Relaxed structures from a DFT study of interstitial O in amorphous In-Ga-Zn oxide (In:Ga:Zn = 3:1:2)

They can include metastable forms and reference structures, such as a clean host or a free molecule. Learned potentials proposed many of the starting structures, and made any amorphous part.

A periodic cell (Ga12In36O97Zn24, charge -2), relaxed in r2SCAN:
169
Lattice="12.9333 0 0 0 12.9333 0 0 0 12.9333" pbc="T T T"
O 4.825 8.445 0.008
O 4.036 11.459 0.006
Zn 3.2 3.249 0.18
O 7.156 6.713 0.205
O 8.036 4.078 0.307
O 7.105 10.57 0.314
Ga 0.993 5.062 0.375
O 7.685 0.69 0.639
In 6.158 4.788 0.777
O 10.315 2.945 0.938
O 10.708 12.617 0.906
O 4.316 5.527 1.021
In 8.918 11.528 1.089
O 12.191 4.979 1.243
Zn 11.208 6.653 1.197
Ga 12.746 11.669 1.244
O 0.188 0.541 1.282
O 1.824 6.572 1.261
Zn 8.542 7.714 1.266
O 12.133 8.415 1.332
In 1.307 8.665 1.337
Zn 5.95 9.223 1.345
O 1.891 3.791 1.556
O 9.645 9.573 1.602
O 1.618 10.893 1.832
In 3.597 11.732 2.033
O 5.64 12.554 2.119
In 10.896 1.356 2.21
O 3.07 0.773 2.271
In 8.958 4.23 2.253
O 9.581 6.347 2.276
Ga 7.258 0.975 2.508
O 7.189 8.374 2.615
Ga 11.146 9.34 2.639
In 3.106 5.321 2.698
O 8.777 2.107 2.823
O 4.78 10.032 2.762
O 12.155 10.835 2.834
O 6.919 4.865 2.878
In 1.222 1.32 2.991
O 8.083 12.145 2.958
O 12.459 2.43 3.255
Zn 4.121 1.915 3.407
O 6.032 1.972 3.447
In 12.524 4.484 3.36
O 1.611 8.659 3.42
O 4.299 6.848 3.59
In 6.252 11.255 3.723
O 10.398 4.269 3.833
O 12.16 6.569 3.801
In 6.403 6.761 3.813
O 10.694 0.252 3.97
O 4.101 3.87 3.951
Zn 8.479 8.862 4.013
O 1.497 5.239 4.137
In 1.031 10.702 4.088
In 3.69 8.764 4.199
O 10.437 8.836 4.251
In 10.204 6.337 4.397
O 0.648 12.736 4.566
O 2.414 1.877 4.669
Zn 9.374 2.495 4.653
In 6.189 3.649 4.727
O 3.098 10.753 4.755
In 9.091 12.165 4.839
O 8.301 7.06 4.886
In 0.834 7.283 4.97
O 7.776 10.36 5.029
O 8.043 0.884 5.333
In 2.432 3.808 5.428
O 5.57 8.364 5.354
O 5.517 12.218 5.429
In 11.835 0.558 5.702
O 8.166 3.745 5.686
O 6.101 5.595 5.657
O 0.2 9.655 5.735
Zn 11.203 9.849 5.706
O 2.687 7.747 5.838
Zn 1.871 0.545 5.978
O 10.684 2.239 6.082
Ga 4.088 11.364 6.201
In 4.384 6.632 6.289
O 10.567 11.682 6.288
O 0.502 3.71 6.37
O 5.547 2.626 6.545
O 10.297 5.843 6.545
In 8.037 5.696 6.625
In 6.517 0.796 6.686
In 6.833 9.237 6.738
O 12.819 6.859 6.822
O 3.49 4.812 6.877
O 2.895 12.349 7.132
O 0.278 0.762 7.319
O 2.945 2.197 7.411
In 9.229 2.755 7.428
In 12.026 4.79 7.352
O 4.873 10.229 7.49
O 10.883 9.268 7.553
Zn 0.252 9.862 7.647
Zn 10.954 7.386 7.654
O 7.723 7.541 7.698
Zn 1.009 2.532 7.807
Ga 4.426 3.428 7.802
O 7.745 10.639 8.014
O 8.067 1.213 8.099
O 4.49 7.431 8.238
In 9.881 10.952 8.211
O 5.346 0.068 8.336
Zn 1.125 6.954 8.305
Ga 3.604 0.704 8.353
O 8.44 4.475 8.387
O 10.976 3.351 8.731
O 5.357 4.724 8.795
O 1.562 8.811 8.789
In 3.594 9.208 8.872
O 12.772 10.986 9.116
Zn 0.483 12.762 9.09
O 12.586 5.742 9.209
In 6.053 11.215 9.187
Ga 4.146 5.987 9.339
O 2.321 5.893 9.378
O 10.092 6.835 9.356
Ga 8.338 7.38 9.425
O 2.297 0.481 9.641
O 4.221 2.474 9.618
O 0.915 3.264 9.604
Zn 9.979 4.818 9.596
O 9.946 12.338 9.625
Zn 7.009 4.316 9.715
In 8.298 0.769 10.067
Zn 11.981 2.467 10.179
O 5.092 9.665 10.293
Zn 2.416 2.412 10.4
Ga 1.026 5.005 10.419
O 7.515 6.073 10.489
O 7.145 2.578 10.645
O 7.799 8.729 10.556
O 2.595 10.773 10.603
In 0.74 9.807 10.72
O 12.579 0.641 10.768
Zn 11.591 6.731 10.779
O 7.156 12.044 10.78
O 12.017 8.614 10.875
O 4.595 6.546 11.008
Ga 5.386 2.286 11.09
O 4.996 0.531 11.447
O 9.753 1.422 11.397
Zn 7.991 10.399 11.372
O 10.265 4.861 11.506
In 6.219 7.713 11.491
In 10.93 12.536 11.537
In 3.061 12.66 11.476
O 0.061 5.839 11.826
O 2.329 4.717 11.916
Zn 3.763 9.77 11.939
O 12.618 3.078 11.981
Zn 8.671 5.807 12.15
O 9.706 10.862 12.052
O 2.375 1.605 12.195
O 2.074 8.63 12.313
Zn 0.469 1.422 12.507
In 10.952 9.249 12.512
O 12.515 10.915 12.487
In 3.293 6.752 12.588
Zn 8.653 2.28 12.73
O 5.071 3.208 12.653
O 9.988 7.373 12.688
Ga 11.299 3.998 12.753
In 6.046 12.398 12.875

A periodic cell (Ga12In36O97Zn24, charge -2), relaxed in HSE06:
169
Lattice="12.9333 0 0 0 12.9333 0 0 0 12.9333" pbc="T T T"
O 4.098 11.475 0.038
Zn 3.191 3.273 0.134
O 7.18 6.674 0.223
O 8.035 4.064 0.323
O 7.129 10.601 0.318
Ga 1.014 5.081 0.372
O 7.636 0.734 0.644
In 6.167 4.766 0.796
O 10.583 12.735 0.83
O 10.322 2.969 0.946
O 4.362 5.586 1.032
In 8.924 11.526 1.086
O 12.21 4.991 1.242
Zn 11.221 6.665 1.214
Ga 12.93 11.589 1.237
O 0.208 0.469 1.279
O 1.849 6.556 1.284
Zn 8.565 7.691 1.278
Zn 5.972 9.247 1.348
O 12.156 8.412 1.363
In 1.325 8.613 1.368
O 1.927 3.822 1.526
O 9.689 9.601 1.598
O 1.698 10.832 1.84
In 3.65 11.711 2.047
O 5.659 12.553 2.149
In 10.875 1.351 2.206
O 3.049 0.711 2.335
In 8.967 4.219 2.258
O 9.601 6.323 2.285
Ga 7.256 0.979 2.512
O 7.216 8.358 2.608
Ga 11.177 9.373 2.647
In 3.128 5.303 2.684
O 8.782 2.105 2.825
O 4.816 10.026 2.796
O 12.224 10.839 2.812
O 6.931 4.865 2.88
O 8.097 12.143 2.946
In 1.194 1.243 3.026
O 12.476 2.423 3.171
In 12.521 4.464 3.334
Zn 4.108 1.902 3.418
O 6.026 1.996 3.424
O 1.612 8.638 3.455
O 4.304 6.82 3.63
In 6.274 11.273 3.742
O 10.409 4.254 3.833
O 12.168 6.529 3.831
In 6.423 6.759 3.806
O 4.093 3.858 3.947
O 10.714 0.243 3.964
Zn 8.507 8.855 4.019
O 1.5 5.212 4.115
In 1.05 10.683 4.112
In 3.709 8.747 4.215
O 10.466 8.869 4.246
In 10.218 6.308 4.401
O 0.643 12.711 4.596
O 2.373 1.879 4.675
Zn 9.36 2.474 4.664
In 6.191 3.641 4.72
O 3.101 10.719 4.763
In 9.102 12.169 4.817
O 8.328 7.043 4.877
In 0.865 7.213 4.963
O 7.782 10.359 5.019
O 8.009 0.849 5.297
O 5.595 8.334 5.339
In 2.417 3.799 5.413
O 5.501 12.239 5.414
O 6.127 5.577 5.636
In 11.815 0.515 5.731
O 8.167 3.734 5.696
O 2.698 7.717 5.843
O 0.199 9.736 5.778
Zn 11.202 9.835 5.763
Zn 1.857 0.555 6.009
O 10.655 2.177 6.092
In 4.395 6.58 6.231
Ga 4.09 11.374 6.186
O 10.541 11.702 6.292
O 0.501 3.755 6.391
O 5.538 2.614 6.527
In 8.05 5.693 6.613
O 10.31 5.843 6.55
In 6.518 0.802 6.675
In 6.845 9.222 6.719
O 3.503 4.778 6.842
O 12.82 6.906 6.819
O 2.884 12.323 7.135
O 0.261 0.766 7.332
O 2.927 2.174 7.411
In 9.245 2.77 7.436
In 12.045 4.844 7.369
O 4.89 10.205 7.419
O 10.627 9.252 7.51
Zn 0.461 9.982 7.625
Zn 10.923 7.411 7.663
O 7.702 7.523 7.691
Zn 0.989 2.545 7.802
Ga 4.414 3.399 7.788
O 7.687 10.65 7.996
O 8.07 1.23 8.076
O 4.547 7.354 8.177
In 9.799 10.979 8.188
O 5.329 0.064 8.302
Zn 1.118 7.007 8.312
Ga 3.586 0.689 8.361
O 8.443 4.485 8.374
O 10.985 3.389 8.718
In 3.67 9.109 8.749
O 5.325 4.678 8.815
O 1.643 8.857 8.793
O 12.796 10.976 9.095
Zn 0.472 12.77 9.128
O 12.594 5.793 9.209
In 6.02 11.231 9.165
O 2.32 5.901 9.341
Ga 4.142 5.966 9.326
O 10.07 6.857 9.375
Ga 8.312 7.391 9.419
O 4.2 2.447 9.606
O 0.901 3.285 9.607
Zn 9.973 4.842 9.591
O 9.901 12.326 9.626
O 2.3 0.467 9.657
Zn 7.007 4.314 9.69
In 8.258 0.774 10.043
Zn 11.964 2.481 10.191
O 4.938 9.79 10.223
Zn 2.389 2.39 10.376
Ga 1.036 5.029 10.407
O 7.524 6.066 10.494
O 7.691 8.742 10.518
O 7.112 2.572 10.599
In 0.7 9.846 10.744
O 12.528 0.631 10.779
Zn 11.585 6.739 10.797
O 7.132 12.046 10.755
O 12.037 8.613 10.92
O 2.435 10.88 10.853
O 4.571 6.617 10.964
Ga 5.371 2.297 11.076
O 9.709 1.455 11.344
Zn 7.981 10.403 11.365
O 4.989 0.557 11.483
O 10.281 4.869 11.505
In 6.246 7.641 11.536
In 3.063 12.702 11.543
In 10.857 12.576 11.55
O 0.051 5.805 11.824
O 2.346 4.772 11.899
Zn 3.736 9.795 11.941
O 12.599 3.055 11.992
O 9.707 10.846 12.036
O 2.347 1.629 12.195
Zn 8.683 5.777 12.16
O 2.114 8.582 12.368
Zn 0.439 1.401 12.519
In 10.958 9.262 12.542
O 12.497 10.886 12.531
O 5.062 3.257 12.618
In 3.32 6.767 12.592
O 9.995 7.389 12.706
Zn 8.673 2.265 12.752
Ga 11.315 4.014 12.76
O 4.881 8.478 12.908
In 6.058 12.414 12.883
